Relaxed surfaces of Y5CSe4 (I4/m)

Miller indices refer to the conventional cell with roughly a = 8.9 Å, c = 5.6 Å. A slab's termination, or an adsorbate's site, needn't be the most stable one. Unless it was free, the lattice is the bulk crystal's, which may come from another functional.

A (001) slab with N added as an adsorbate (3 C, 1 N, 12 Se and 15 Y atoms), relaxed in r2SCAN with the first 20 atoms held:
31
Lattice="8.9427 0 0 0 8.9427 0 0 0 20.9544" pbc="T T F"
Se 6.235 0.864 6.198
Se 0.864 2.707 6.198
Se 8.079 6.235 6.198
Se 2.707 8.079 6.198
Y 3.667 2.115 6.529
Y 6.827 3.667 6.529
Y 2.115 5.276 6.529
Y 5.276 6.827 6.529
C 4.471 4.471 6.646
Y 0 0 6.788
C 0 0 9.227
Y 6.559 0.847 9.227
Se 3.666 1.725 9.227
Y 0.847 2.384 9.227
Se 7.217 3.666 9.227
Y 4.471 4.471 9.227
Se 1.725 5.277 9.227
Y 8.096 6.559 9.227
Se 5.277 7.217 9.227
Y 2.384 8.096 9.227
C 4.472 4.472 11.447
Y 0.002 0 11.667
Y 3.713 2.201 11.999
Y 6.743 3.712 12
Y 2.203 5.233 11.999
Y 5.234 6.742 11.999
Se 6.233 0.856 12.226
Se 0.857 2.712 12.225
Se 8.09 6.231 12.226
Se 2.714 8.089 12.225
N 4.476 4.472 12.829

A (001) slab (3 C, 12 Se and 15 Y atoms), relaxed in r2SCAN with the first 20 atoms held:
30
Lattice="8.9427 0 0 0 8.9427 0 0 0 20.9544" pbc="T T F"
Se 6.235 0.864 6.198
Se 0.864 2.707 6.198
Se 8.079 6.235 6.198
Se 2.707 8.079 6.198
Y 3.667 2.115 6.529
Y 6.827 3.667 6.529
Y 2.115 5.276 6.529
Y 5.276 6.827 6.529
C 4.471 4.471 6.646
Y 0 0 6.788
C 0 0 9.227
Y 6.559 0.847 9.227
Se 3.666 1.725 9.227
Y 0.847 2.384 9.227
Se 7.217 3.666 9.227
Y 4.471 4.471 9.227
Se 1.725 5.277 9.227
Y 8.096 6.559 9.227
Se 5.277 7.217 9.227
Y 2.384 8.096 9.227
Y 0.002 0 11.664
C 4.472 4.472 11.807
Y 3.673 2.118 11.924
Y 6.827 3.672 11.925
Y 2.119 5.273 11.924
Y 5.275 6.826 11.925
Se 6.239 0.866 12.256
Se 0.868 2.706 12.255
Se 8.08 6.237 12.256
Se 2.708 8.078 12.255
